Relaxed point defects in Zn4TeSe3 (R3m)

Each is one defect in a periodic cell, named by the atoms that it adds and removes. Nearby atoms may have rearranged, and its site needn't be the most stable one. Unless it was free, the lattice is the bulk crystal's, which may come from another functional.

Cr in place of one Zn atom (CrSe21Te7Zn27, charge -2, atomic moments summing to 3.2 μB), relaxed in r2SCAN+rVV10:
56
Lattice="-10.1742 -3.5244 0 -8.1393 7.0489 0 -2.0348 -1.1748 -13.2811" pbc="T T T"
Zn -14.255 -1.165 -13.256
Zn -10.165 -1.178 -13.271
Zn -6.105 -1.152 -13.263
Zn -2.046 -1.169 -13.269
Zn -16.299 2.336 -13.269
Zn -12.177 2.328 -13.257
Zn -8.14 2.356 -13.271
Se -6.105 -1.087 -10.867
Se -16.362 2.288 -10.873
Se -12.124 2.292 -10.863
Se -10.152 -1.216 -10.847
Se -14.23 -1.142 -10.833
Se -8.148 2.346 -10.847
Se -10.212 5.88 -10.846
Cr -14.252 3.52 -10.156
Zn -10.186 -3.562 -10.086
Zn -16.295 -0.004 -10.083
Zn -12.156 -0.003 -10.086
Zn -8.133 0.004 -10.088
Zn -4.099 0.041 -10.085
Zn -10.173 3.524 -10.089
Se -10.167 -3.518 -7.63
Se -12.216 0.005 -7.63
Se -8.149 0.001 -7.632
Se -4.061 -0.003 -7.627
Se -14.234 3.539 -7.592
Se -10.177 3.53 -7.631
Se -6.104 3.527 -7.626
Zn -12.203 -2.336 -6.864
Zn -8.107 -2.35 -6.855
Zn -14.246 1.222 -6.857
Zn -10.179 1.181 -6.862
Zn -6.102 1.175 -6.874
Zn -8.138 4.71 -6.878
Zn -12.222 4.7 -6.841
Se -12.193 -2.358 -4.415
Se -8.133 -2.345 -4.404
Se -14.257 1.165 -4.405
Se -10.195 1.177 -4.413
Se -6.101 1.164 -4.425
Se -12.192 4.702 -4.39
Se -8.14 4.692 -4.425
Zn -8.14 2.337 -3.67
Zn -4.06 2.344 -3.66
Zn -16.282 2.356 -3.669
Zn -10.165 -1.164 -3.65
Zn -6.094 -1.175 -3.645
Zn -12.227 2.352 -3.64
Zn -10.162 5.879 -3.641
Te -10.179 -1.168 -1.006
Te -6.099 -1.187 -1.013
Te -16.299 2.344 -1.037
Te -8.124 2.331 -1.038
Te -12.204 2.352 -1.008
Te -4.074 2.359 -1.029
Te -10.183 5.854 -1.007

Cr in place of one Zn atom (CrSe21Te7Zn27, charge -1, atomic moments summing to 3.9 μB), relaxed in r2SCAN+rVV10:
56
Lattice="-10.1742 -3.5244 0 -8.1393 7.0489 0 -2.0348 -1.1748 -13.2811" pbc="T T T"
Zn -14.248 -1.158 -13.263
Zn -10.166 -1.179 -13.268
Zn -2.045 -1.169 -13.264
Zn -6.111 -1.144 -13.261
Zn -16.298 2.342 -13.268
Zn -12.178 2.331 -13.258
Zn -8.136 2.361 -13.276
Se -6.11 -1.078 -10.865
Se -16.363 2.285 -10.873
Se -12.12 2.294 -10.865
Se -8.138 2.344 -10.852
Se -10.151 -1.219 -10.843
Se -14.222 -1.138 -10.837
Se -10.219 5.879 -10.839
Cr -14.251 3.526 -10.161
Zn -10.187 -3.568 -10.087
Zn -16.287 -0.001 -10.086
Zn -12.151 0.003 -10.088
Zn -8.136 0.007 -10.086
Zn -4.104 0.045 -10.086
Zn -10.164 3.519 -10.093
Se -10.174 -3.525 -7.628
Se -12.213 -0.005 -7.628
Se -8.147 -0.007 -7.626
Se -4.062 -0.007 -7.624
Se -14.24 3.533 -7.591
Se -10.171 3.524 -7.631
Se -6.097 3.519 -7.626
Zn -8.115 -2.363 -6.864
Zn -12.205 -2.344 -6.868
Zn -14.241 1.218 -6.868
Zn -10.177 1.176 -6.876
Zn -6.1 1.171 -6.885
Zn -12.224 4.688 -6.856
Zn -8.133 4.702 -6.88
Se -12.208 -2.352 -4.415
Se -8.147 -2.343 -4.407
Se -14.248 1.171 -4.412
Se -10.183 1.177 -4.421
Se -6.102 1.167 -4.432
Se -12.196 4.701 -4.399
Se -8.142 4.693 -4.425
Zn -8.135 2.343 -3.65
Zn -16.28 2.357 -3.65
Zn -10.176 -1.165 -3.639
Zn -6.098 -1.178 -3.639
Zn -12.218 2.354 -3.626
Zn -4.068 2.358 -3.648
Zn -10.168 5.881 -3.615
Te -10.182 -1.172 -1.012
Te -6.102 -1.183 -1.017
Te -8.123 2.33 -1.037
Te -16.296 2.351 -1.035
Te -12.209 2.357 -1.01
Te -4.069 2.365 -1.034
Te -10.187 5.863 -0.996

Cr in place of one Zn atom (CrSe21Te7Zn27, charge +1, atomic moments summing to 2.6 μB), loosely relaxed in r2SCAN+rVV10:
56
Lattice="-10.1742 -3.5244 0 -8.1393 7.0489 0 -2.0348 -1.1748 -13.2811" pbc="T T T"
Zn -14.233 -1.192 -13.26
Zn -10.131 -1.22 -13.27
Zn -6.09 -1.126 -13.264
Zn -16.293 2.308 -13.271
Zn -8.199 2.334 -13.258
Zn -12.194 2.375 -13.264
Cr -12.175 -4.661 -13.123
Se -10.181 -1.187 -10.853
Se -16.286 2.335 -10.851
Se -14.243 -1.189 -10.846
Se -6.108 -1.177 -10.848
Se -12.212 2.348 -10.848
Se -8.152 2.349 -10.847
Se -10.19 5.86 -10.676
Zn -16.282 -0.003 -10.082
Zn -12.21 -0.001 -10.084
Zn -8.147 0.001 -10.089
Zn -14.247 3.525 -10.085
Zn -10.133 -3.504 -10.031
Zn -4.126 0.024 -10.008
Zn -10.181 3.466 -10.011
Se -10.161 -3.518 -7.604
Se -12.212 0.002 -7.646
Se -8.14 0.005 -7.648
Se -4.09 -0.002 -7.584
Se -14.236 3.522 -7.644
Se -10.18 3.51 -7.59
Se -6.104 3.522 -7.642
Zn -12.213 -2.337 -6.897
Zn -8.115 -2.333 -6.891
Zn -14.245 1.181 -6.886
Zn -10.173 1.162 -6.876
Zn -6.121 1.19 -6.852
Zn -8.133 4.699 -6.892
Zn -12.212 4.698 -6.848
Se -12.225 -2.327 -4.443
Se -8.124 -2.334 -4.441
Se -14.243 1.183 -4.428
Se -10.182 1.177 -4.428
Se -6.109 1.176 -4.407
Se -12.199 4.702 -4.394
Se -8.137 4.682 -4.442
Zn -10.173 -1.164 -3.736
Zn -8.144 2.344 -3.662
Zn -16.284 2.365 -3.739
Zn -12.209 2.354 -3.65
Zn -4.082 2.37 -3.653
Zn -10.151 5.901 -3.725
Zn -6.092 -1.163 -3.644
Te -10.166 -1.203 -1.08
Te -16.342 2.35 -1.081
Te -10.105 5.933 -1.054
Te -6.046 -1.206 -1.015
Te -12.185 2.345 -1.016
Te -8.17 2.307 -1.031
Te -4.096 2.4 -1.021

Cr in place of one Zn atom (CrSe21Te7Zn27, charge +3, atomic moments summing to 2.6 μB), loosely relaxed in r2SCAN+rVV10:
56
Lattice="-10.1742 -3.5244 0 -8.1393 7.0489 0 -2.0348 -1.1748 -13.2811" pbc="T T T"
Cr -12.216 -4.664 -13.202
Zn -14.284 -1.167 -13.194
Zn -10.129 -1.231 -13.196
Zn -6.086 -1.153 -13.198
Zn -16.315 2.331 -13.181
Zn -12.204 2.28 -13.209
Zn -8.187 2.264 -13.211
Se -14.234 -1.159 -10.814
Se -10.171 -1.176 -10.814
Se -6.1 -1.175 -10.815
Se -16.279 2.346 -10.804
Se -12.209 2.349 -10.824
Se -8.13 2.349 -10.827
Se -10.17 5.868 -10.811
Zn -10.127 -3.49 -10.014
Zn -16.28 -0.003 -10.035
Zn -12.201 0.013 -10.03
Zn -8.14 0.01 -10.048
Zn -4.117 0.042 -10.028
Zn -14.237 3.524 -10.033
Zn -10.167 3.454 -10.026
Se -10.176 -3.528 -7.601
Se -12.212 0.008 -7.609
Se -8.143 0.004 -7.624
Se -4.058 -0.009 -7.613
Se -14.242 3.526 -7.609
Se -10.177 3.53 -7.612
Se -6.1 3.523 -7.614
Zn -12.208 -2.33 -6.902
Zn -8.131 -2.332 -6.9
Zn -14.248 1.186 -6.882
Zn -10.173 1.18 -6.893
Zn -6.103 1.177 -6.904
Zn -12.209 4.701 -6.875
Zn -8.131 4.694 -6.901
Se -12.221 -2.335 -4.435
Se -8.127 -2.335 -4.427
Se -14.251 1.187 -4.412
Se -10.185 1.181 -4.428
Se -6.105 1.178 -4.447
Se -12.197 4.704 -4.41
Se -8.137 4.682 -4.435
Zn -10.176 -1.164 -3.802
Zn -16.291 2.369 -3.795
Zn -10.151 5.896 -3.801
Zn -6.085 -1.147 -3.723
Zn -8.141 2.336 -3.716
Zn -12.212 2.36 -3.703
Zn -4.087 2.364 -3.721
Te -10.185 -1.154 -1.053
Te -6.036 -1.177 -1.054
Te -8.152 2.286 -1.054
Te -4.08 2.383 -1.053
Te -10.125 5.878 -1.053
Te -16.337 2.34 -1.042
Te -12.238 2.386 -1.041

Cr in place of one Zn atom (CrSe21Te7Zn27, charge +1, atomic moments summing to 2.7 μB), relaxed in HSE06:
56
Lattice="-10.1742 -3.5244 0 -8.1393 7.0489 0 -2.0348 -1.1748 -13.2811" pbc="T T T"
Zn -14.243 -1.171 -13.272
Zn -16.28 2.353 -13.271
Zn -12.205 2.357 -13.272
Zn -8.139 2.357 -13.267
Se -10.168 -1.178 -10.854
Se -10.173 5.875 -10.851
Se -14.241 -1.184 -10.829
Se -6.111 -1.175 -10.841
Se -16.27 2.351 -10.835
Se -12.21 2.36 -10.826
Se -8.143 2.355 -10.83
Zn -10.168 -3.514 -10.105
Zn -16.273 0.004 -10.099
Zn -12.2 0.002 -10.104
Zn -8.147 0.009 -10.098
Zn -4.064 -0.007 -10.117
Zn -14.245 3.539 -10.093
Zn -10.169 3.544 -10.105
Se -10.198 -3.537 -7.654
Se -4.055 -0.074 -7.611
Se -12.219 0.001 -7.648
Se -8.154 0.017 -7.643
Se -14.338 3.549 -7.592
Se -6.053 3.487 -7.647
Se -10.111 3.579 -7.602
Zn -12.193 -2.342 -6.855
Cr -12.23 4.617 -6.947
Zn -8.246 -2.299 -6.835
Zn -14.237 1.148 -6.834
Zn -6.119 1.149 -6.843
Zn -10.188 1.169 -6.849
Zn -8.03 4.722 -6.843
Se -12.218 4.702 -4.516
Se -8.167 -2.352 -4.404
Se -12.22 -2.337 -4.417
Se -14.256 1.178 -4.401
Se -10.171 1.183 -4.414
Se -6.104 1.179 -4.408
Se -8.128 4.693 -4.412
Zn -6.144 -1.16 -3.658
Zn -10.152 5.892 -3.684
Zn -10.189 -1.16 -3.618
Zn -12.213 2.327 -3.644
Zn -16.284 2.358 -3.606
Zn -8.136 2.356 -3.614
Zn -4.073 2.358 -3.612
Te -10.183 5.862 -1.056
Te -10.183 -1.18 -1.011
Te -6.09 -1.187 -1.038
Te -16.285 2.346 -1.001
Te -8.137 2.345 -1
Te -12.217 2.353 -1.024
Te -4.07 2.352 -1
Zn -8.133 -0.006 -0.005
Zn -4.057 0.004 0
Zn -0.012 0.001 -0.008

Cr in place of one Zn atom (CrSe21Te7Zn27, atomic moments summing to 3.4 μB), relaxed in HSE06:
56
Lattice="-10.1742 -3.5244 0 -8.1393 7.0489 0 -2.0348 -1.1748 -13.2811" pbc="T T T"
Zn -14.248 -1.178 -13.275
Zn -10.173 -1.178 -13.277
Zn -6.103 -1.177 -13.272
Zn -8.135 2.348 -13.268
Zn -16.284 2.363 -13.27
Zn -12.197 2.371 -13.254
Zn -10.181 5.868 -13.273
Se -14.24 -1.146 -10.854
Se -10.182 -1.17 -10.844
Se -6.106 -1.169 -10.839
Se -16.287 2.36 -10.841
Se -12.207 2.377 -10.813
Se -8.134 2.354 -10.836
Se -10.178 5.879 -10.842
Zn -10.18 -3.511 -10.083
Zn -16.275 0.017 -10.085
Zn -12.205 0.026 -10.078
Zn -8.143 0.008 -10.088
Zn -4.07 0.038 -10.122
Zn -14.26 3.542 -10.063
Zn -10.155 3.544 -10.06
Se -4.083 0.047 -7.693
Se -10.221 -3.516 -7.635
Se -12.199 0.038 -7.627
Se -8.139 -0.002 -7.641
Se -14.349 3.533 -7.609
Se -10.075 3.532 -7.603
Se -6.067 3.521 -7.639
Zn -12.244 -2.317 -6.894
Zn -8.221 -2.325 -6.86
Zn -14.237 1.192 -6.853
Zn -10.151 1.188 -6.855
Zn -6.104 1.177 -6.885
Cr -12.213 4.662 -6.907
Zn -8.058 4.724 -6.862
Se -12.223 -2.37 -4.436
Se -8.162 -2.368 -4.414
Se -14.247 1.155 -4.405
Se -10.172 1.153 -4.405
Se -6.104 1.15 -4.425
Se -12.211 4.614 -4.416
Se -8.128 4.687 -4.414
Zn -6.103 -1.202 -3.678
Zn -10.182 5.852 -3.683
Zn -10.191 -1.193 -3.638
Zn -16.275 2.341 -3.629
Zn -12.206 2.299 -3.595
Zn -8.131 2.338 -3.64
Zn -4.076 2.332 -3.645
Te -10.185 -1.184 -1.017
Te -6.101 -1.174 -1.046
Te -16.283 2.341 -1.01
Te -12.205 2.346 -0.983
Te -8.141 2.345 -1.014
Te -4.074 2.337 -1.024
Te -10.182 5.874 -1.048

Cr in place of one Zn atom (CrSe21Te7Zn27, charge -1, atomic moments summing to 3.9 μB), loosely relaxed in HSE06:
56
Lattice="-10.1742 -3.5244 0 -8.1393 7.0489 0 -2.0348 -1.1748 -13.2811" pbc="T T T"
Zn -12.197 -4.693 -13.251
Zn -14.246 -1.167 -13.268
Zn -10.184 -1.165 -13.254
Zn -6.097 -1.17 -13.26
Zn -12.211 2.358 -13.264
Se -16.304 2.341 -10.858
Se -8.125 2.326 -10.859
Se -14.242 -1.158 -10.847
Se -10.181 -1.178 -10.823
Se -6.1 -1.192 -10.831
Se -12.211 2.356 -10.835
Se -10.184 5.864 -10.823
Zn -10.188 -3.529 -10.059
Zn -16.281 0.003 -10.073
Zn -12.213 0.018 -10.061
Zn -8.127 -0.009 -10.064
Zn -4.073 0.022 -10.052
Zn -14.266 3.508 -10.05
Zn -10.152 3.509 -10.051
Se -10.225 -3.521 -7.618
Se -12.196 0.038 -7.619
Se -8.113 -0.047 -7.62
Se -4.076 0.099 -7.646
Se -14.324 3.468 -7.643
Se -10.092 3.469 -7.643
Se -6.105 3.52 -7.632
Zn -8.154 -2.397 -6.884
Zn -12.245 -2.304 -6.883
Zn -14.256 1.177 -6.882
Zn -10.122 1.177 -6.887
Zn -6.099 1.185 -6.881
Cr -12.214 4.705 -6.931
Zn -8.137 4.695 -6.891
Se -12.208 -2.348 -4.416
Se -8.138 -2.349 -4.416
Se -14.24 1.174 -4.417
Se -10.176 1.178 -4.42
Se -6.114 1.17 -4.414
Se -12.214 4.703 -4.37
Se -8.155 4.707 -4.422
Zn -10.172 -1.167 -3.657
Zn -16.282 2.35 -3.671
Zn -12.208 2.389 -3.659
Zn -8.141 2.361 -3.659
Zn -4.07 2.352 -3.667
Zn -6.082 -1.183 -3.643
Zn -10.205 5.871 -3.649
Te -10.183 -1.177 -1.026
Te -6.116 -1.164 -1.007
Te -16.286 2.336 -1.044
Te -12.218 2.339 -1.02
Te -8.14 2.35 -1.027
Te -4.06 2.344 -1.042
Te -10.16 5.882 -1.014
Zn -14.254 3.525 0.001
Zn -6.09 3.52 -0.001

Fe in place of one Zn atom (FeSe21Te7Zn27, atomic moments summing to 3.7 μB), loosely relaxed in r2SCAN+rVV10:
56
Lattice="-10.1742 -3.5244 0 -8.1393 7.0489 0 -2.0348 -1.1748 -13.2811" pbc="T T T"
Zn -12.214 -4.686 -13.279
Zn -14.241 -1.159 -13.271
Zn -10.177 -1.168 -13.273
Zn -16.27 2.366 -13.265
Zn -12.207 2.358 -13.272
Zn -8.131 2.36 -13.275
Se -6.093 -1.169 -10.862
Se -14.24 -1.179 -10.843
Se -10.175 -1.183 -10.842
Se -16.296 2.348 -10.827
Se -8.124 2.334 -10.846
Se -12.194 2.363 -10.846
Se -10.191 5.862 -10.85
Zn -10.203 -3.53 -10.078
Zn -16.274 0.001 -10.083
Zn -12.205 0.004 -10.092
Zn -8.135 -0.008 -10.078
Zn -4.071 0.006 -10.074
Fe -14.245 3.531 -10.095
Zn -10.148 3.518 -10.078
Se -10.175 -3.533 -7.634
Se -12.209 -0.007 -7.645
Se -8.144 -0.004 -7.629
Se -4.068 -0.01 -7.628
Se -14.259 3.501 -7.639
Se -10.172 3.517 -7.632
Se -6.1 3.517 -7.635
Zn -12.208 -2.35 -6.876
Zn -8.139 -2.352 -6.869
Zn -14.24 1.165 -6.853
Zn -10.178 1.171 -6.86
Zn -6.101 1.173 -6.864
Zn -12.214 4.69 -6.88
Zn -8.13 4.697 -6.862
Se -12.209 -2.352 -4.428
Se -8.144 -2.346 -4.423
Se -14.248 1.171 -4.411
Se -10.173 1.175 -4.415
Se -6.1 1.166 -4.421
Se -12.209 4.698 -4.43
Se -8.14 4.698 -4.417
Zn -10.177 -1.167 -3.642
Zn -6.102 -1.178 -3.641
Zn -16.275 2.362 -3.643
Zn -12.212 2.354 -3.643
Zn -8.132 2.351 -3.642
Zn -4.064 2.35 -3.648
Zn -10.175 5.881 -3.642
Te -10.181 -1.167 -1.017
Te -6.105 -1.172 -1.017
Te -16.272 2.36 -1.012
Te -12.209 2.359 -1.024
Te -8.141 2.351 -1.015
Te -4.067 2.356 -1.025
Te -10.185 5.874 -1.015
Zn -4.071 0.015 -0.007

Fe in place of one Zn atom (FeSe21Te7Zn27, charge +2, atomic moments summing to 3.7 μB), loosely relaxed in r2SCAN+rVV10:
56
Lattice="-10.1742 -3.5244 0 -8.1393 7.0489 0 -2.0348 -1.1748 -13.2811" pbc="T T T"
Zn -14.267 -1.202 -13.197
Zn -10.112 -1.192 -13.224
Fe -2.038 -1.17 -13.227
Zn -6.139 -1.141 -13.219
Zn -16.261 2.314 -13.227
Zn -12.21 2.333 -13.21
Zn -8.189 2.291 -13.204
Se -14.235 -1.177 -10.81
Se -10.171 -1.169 -10.832
Se -6.111 -1.177 -10.826
Se -16.268 2.337 -10.831
Se -12.206 2.357 -10.821
Se -8.138 2.351 -10.819
Se -10.168 5.88 -10.834
Zn -10.133 -3.505 -10.059
Zn -12.201 0.009 -10.056
Zn -8.142 0.006 -10.053
Zn -14.241 3.527 -10.051
Zn -16.276 0.001 -10.049
Zn -4.096 0.011 -10.044
Zn -10.169 3.501 -10.041
Se -10.182 -3.529 -7.632
Se -12.215 0.005 -7.625
Se -8.142 0.001 -7.625
Se -4.062 -0.013 -7.621
Se -14.245 3.526 -7.62
Se -10.176 3.529 -7.619
Se -6.103 3.521 -7.62
Zn -12.208 -2.336 -6.894
Zn -8.142 -2.344 -6.902
Zn -14.249 1.186 -6.879
Zn -10.175 1.176 -6.893
Zn -6.1 1.174 -6.891
Zn -12.21 4.699 -6.868
Zn -8.134 4.702 -6.891
Se -12.219 -2.336 -4.428
Se -8.134 -2.338 -4.438
Se -14.249 1.186 -4.416
Se -10.18 1.173 -4.431
Se -6.107 1.174 -4.435
Se -12.206 4.696 -4.409
Se -8.142 4.693 -4.428
Zn -10.173 -1.165 -3.741
Zn -6.094 -1.158 -3.694
Zn -8.14 2.346 -3.707
Zn -16.286 2.369 -3.743
Zn -12.206 2.353 -3.683
Zn -4.086 2.367 -3.696
Zn -10.169 5.891 -3.739
Te -10.159 -1.172 -1.028
Te -6.067 -1.199 -1.037
Te -12.184 2.333 -1.028
Te -8.162 2.34 -1.048
Te -16.309 2.351 -1.039
Te -4.089 2.392 -1.036
Te -10.165 5.908 -1.042

Fe in place of one Zn atom (FeSe21Te7Zn27, charge -2, atomic moments summing to 2.2 μB), relaxed in r2SCAN+rVV10:
56
Lattice="-10.1742 -3.5244 0 -8.1393 7.0489 0 -2.0348 -1.1748 -13.2811" pbc="T T T"
Zn -14.249 -1.161 -13.251
Zn -10.165 -1.172 -13.265
Zn -2.046 -1.173 -13.269
Zn -8.134 2.36 -13.267
Zn -6.097 -1.158 -13.242
Zn -12.189 2.348 -13.227
Zn -16.282 2.353 -13.229
Se -14.253 -1.167 -10.831
Se -10.167 -1.191 -10.842
Se -6.108 -1.218 -10.842
Se -12.252 2.342 -10.827
Se -16.252 2.367 -10.826
Se -8.143 2.352 -10.843
Se -10.188 5.864 -10.848
Zn -10.164 -3.562 -10.097
Zn -16.292 0.041 -10.084
Zn -12.194 0.016 -10.094
Zn -8.102 -0.007 -10.109
Zn -4.112 -0.006 -10.11
Fe -14.251 3.525 -10.076
Zn -10.213 3.492 -10.115
Se -14.239 3.525 -7.654
Se -10.17 -3.522 -7.634
Se -12.213 0 -7.632
Se -8.142 -0.001 -7.64
Se -4.06 -0.012 -7.636
Se -10.178 3.527 -7.639
Se -6.109 3.521 -7.617
Zn -8.103 -2.36 -6.878
Zn -12.205 -2.341 -6.883
Zn -14.248 1.216 -6.869
Zn -10.174 1.181 -6.877
Zn -6.095 1.167 -6.881
Zn -12.235 4.685 -6.865
Zn -8.14 4.707 -6.881
Se -12.193 -2.354 -4.425
Se -8.131 -2.35 -4.421
Se -14.252 1.172 -4.412
Se -10.185 1.182 -4.421
Se -6.1 1.172 -4.425
Se -12.204 4.7 -4.409
Se -8.136 4.695 -4.422
Zn -10.161 -1.16 -3.656
Zn -8.139 2.345 -3.654
Zn -4.058 2.349 -3.66
Zn -16.274 2.359 -3.656
Zn -10.168 5.879 -3.655
Zn -6.099 -1.172 -3.65
Zn -12.222 2.355 -3.637
Te -10.178 -1.17 -1.012
Te -6.098 -1.18 -1.017
Te -8.135 2.348 -1.017
Te -16.279 2.355 -1.018
Te -12.204 2.36 -1.005
Te -4.066 2.352 -1.021
Te -10.18 5.86 -1.023

Fe in place of one Zn atom (FeSe21Te7Zn27, charge -1, atomic moments summing to 2.8 μB), relaxed in r2SCAN+rVV10:
56
Lattice="-10.1742 -3.5244 0 -8.1393 7.0489 0 -2.0348 -1.1748 -13.2811" pbc="T T T"
Zn -14.243 -1.16 -13.267
Zn -10.163 -1.176 -13.266
Zn -6.097 -1.157 -13.258
Zn -2.042 -1.173 -13.264
Zn -8.135 2.36 -13.273
Zn -12.188 2.347 -13.233
Zn -16.283 2.352 -13.228
Se -6.112 -1.189 -10.854
Se -14.24 -1.172 -10.841
Se -10.166 -1.198 -10.839
Se -16.26 2.349 -10.825
Se -12.233 2.348 -10.833
Se -8.143 2.344 -10.847
Se -10.197 5.862 -10.839
Zn -10.164 -3.569 -10.095
Zn -16.287 0.024 -10.096
Zn -12.187 0.025 -10.1
Zn -8.11 -0.011 -10.094
Zn -4.116 -0.004 -10.094
Fe -14.245 3.538 -10.08
Zn -10.204 3.49 -10.096
Se -10.174 -3.525 -7.633
Se -12.212 -0.001 -7.634
Se -8.143 -0.006 -7.63
Se -4.067 -0.008 -7.629
Se -14.241 3.53 -7.647
Se -10.171 3.525 -7.633
Se -6.1 3.52 -7.63
Zn -8.11 -2.366 -6.876
Zn -12.207 -2.343 -6.886
Zn -14.243 1.219 -6.882
Zn -10.174 1.178 -6.883
Zn -6.102 1.174 -6.883
Zn -12.231 4.683 -6.872
Zn -8.132 4.704 -6.881
Se -12.208 -2.348 -4.428
Se -8.144 -2.345 -4.417
Se -14.246 1.175 -4.423
Se -10.179 1.178 -4.425
Se -6.104 1.173 -4.426
Se -12.204 4.697 -4.414
Se -8.137 4.699 -4.423
Zn -4.066 2.358 -3.65
Zn -10.175 -1.164 -3.643
Zn -6.099 -1.175 -3.641
Zn -16.274 2.358 -3.644
Zn -12.216 2.353 -3.629
Zn -8.138 2.353 -3.644
Zn -10.172 5.882 -3.638
Te -10.173 -1.175 -1.016
Te -6.101 -1.179 -1.019
Te -8.133 2.342 -1.02
Te -16.281 2.355 -1.02
Te -12.207 2.361 -1.008
Te -4.069 2.357 -1.029
Te -10.174 5.864 -1.016

Fe in place of one Zn atom (FeSe21Te7Zn27, charge +1, atomic moments summing to 4.4 μB), loosely relaxed in r2SCAN+rVV10:
56
Lattice="-10.1742 -3.5244 0 -8.1393 7.0489 0 -2.0348 -1.1748 -13.2811" pbc="T T T"
Zn -10.128 -1.182 -13.261
Zn -6.118 -1.149 -13.261
Zn -16.261 2.333 -13.258
Zn -12.21 2.344 -13.255
Zn -8.168 2.315 -13.256
Zn -14.246 -1.178 -13.243
Fe -2.032 -1.17 -13.232
Se -14.242 -1.176 -10.834
Se -10.174 -1.17 -10.847
Se -6.106 -1.179 -10.847
Se -16.275 2.338 -10.842
Se -8.14 2.346 -10.845
Se -12.209 2.352 -10.842
Se -10.172 5.876 -10.825
Zn -10.138 -3.502 -10.07
Zn -16.281 0.001 -10.071
Zn -12.205 0.005 -10.077
Zn -8.14 0.003 -10.074
Zn -4.096 0.017 -10.058
Zn -14.243 3.528 -10.072
Zn -10.17 3.5 -10.06
Se -10.18 -3.526 -7.635
Se -12.215 0.006 -7.634
Se -8.141 -0.001 -7.633
Se -4.068 -0.008 -7.622
Se -14.247 3.526 -7.63
Se -10.177 3.525 -7.624
Se -6.103 3.522 -7.63
Zn -12.209 -2.333 -6.881
Zn -8.142 -2.343 -6.881
Zn -14.249 1.184 -6.867
Zn -10.174 1.172 -6.876
Zn -6.106 1.179 -6.867
Zn -12.212 4.699 -6.856
Zn -8.133 4.703 -6.881
Se -12.222 -2.335 -4.423
Se -8.133 -2.337 -4.423
Se -14.246 1.179 -4.411
Se -10.179 1.177 -4.42
Se -6.105 1.174 -4.418
Se -12.212 4.695 -4.403
Se -8.141 4.69 -4.426
Zn -10.175 -1.164 -3.7
Zn -8.14 2.344 -3.659
Zn -16.281 2.365 -3.708
Zn -10.173 5.888 -3.714
Zn -6.096 -1.161 -3.643
Zn -12.208 2.351 -3.645
Zn -4.082 2.364 -3.644
Te -10.163 -1.177 -1.027
Te -6.08 -1.204 -1.017
Te -16.301 2.345 -1.034
Te -12.195 2.337 -1.018
Te -8.165 2.328 -1.027
Te -4.075 2.372 -1.013
Te -10.157 5.893 -1.041

Fe in place of one Zn atom (FeSe21Te7Zn27, charge +1, atomic moments summing to 4.4 μB), relaxed in HSE06:
56
Lattice="-10.1742 -3.5244 0 -8.1393 7.0489 0 -2.0348 -1.1748 -13.2811" pbc="T T T"
Zn -10.141 -1.189 -13.255
Zn -6.112 -1.15 -13.254
Zn -16.269 2.326 -13.257
Zn -14.25 -1.19 -13.244
Zn -8.175 2.326 -13.249
Zn -12.199 2.355 -13.25
Fe -10.17 5.874 -13.225
Se -14.241 -1.177 -10.83
Se -10.176 -1.174 -10.837
Se -6.104 -1.179 -10.837
Se -16.278 2.339 -10.838
Se -8.14 2.348 -10.834
Se -12.21 2.353 -10.834
Se -10.172 5.877 -10.818
Zn -10.142 -3.505 -10.063
Zn -16.276 0 -10.067
Zn -12.207 0.007 -10.071
Zn -8.137 0.003 -10.072
Zn -4.093 0.017 -10.059
Zn -14.245 3.527 -10.07
Zn -10.173 3.503 -10.062
Se -10.177 -3.525 -7.624
Se -12.212 0.005 -7.629
Se -8.14 0 -7.629
Se -4.071 -0.005 -7.622
Se -14.247 3.523 -7.627
Se -10.178 3.525 -7.624
Se -6.102 3.52 -7.625
Zn -12.212 -2.338 -6.886
Zn -8.137 -2.342 -6.88
Zn -14.245 1.182 -6.87
Zn -10.174 1.178 -6.877
Zn -6.105 1.177 -6.869
Zn -12.212 4.701 -6.866
Zn -8.134 4.7 -6.886
Se -12.221 -2.338 -4.426
Se -8.133 -2.341 -4.42
Se -14.246 1.181 -4.41
Se -10.179 1.175 -4.417
Se -6.104 1.174 -4.414
Se -12.208 4.699 -4.407
Se -8.143 4.693 -4.427
Zn -10.175 -1.172 -3.715
Zn -8.137 2.348 -3.672
Zn -16.286 2.363 -3.717
Zn -12.207 2.355 -3.654
Zn -4.08 2.364 -3.657
Zn -10.168 5.891 -3.721
Zn -6.096 -1.162 -3.649
Te -10.168 -1.194 -1.037
Te -6.082 -1.202 -1.016
Te -12.185 2.334 -1.016
Te -8.163 2.332 -1.034
Te -16.316 2.354 -1.043
Te -4.083 2.374 -1.021
Te -10.144 5.91 -1.046
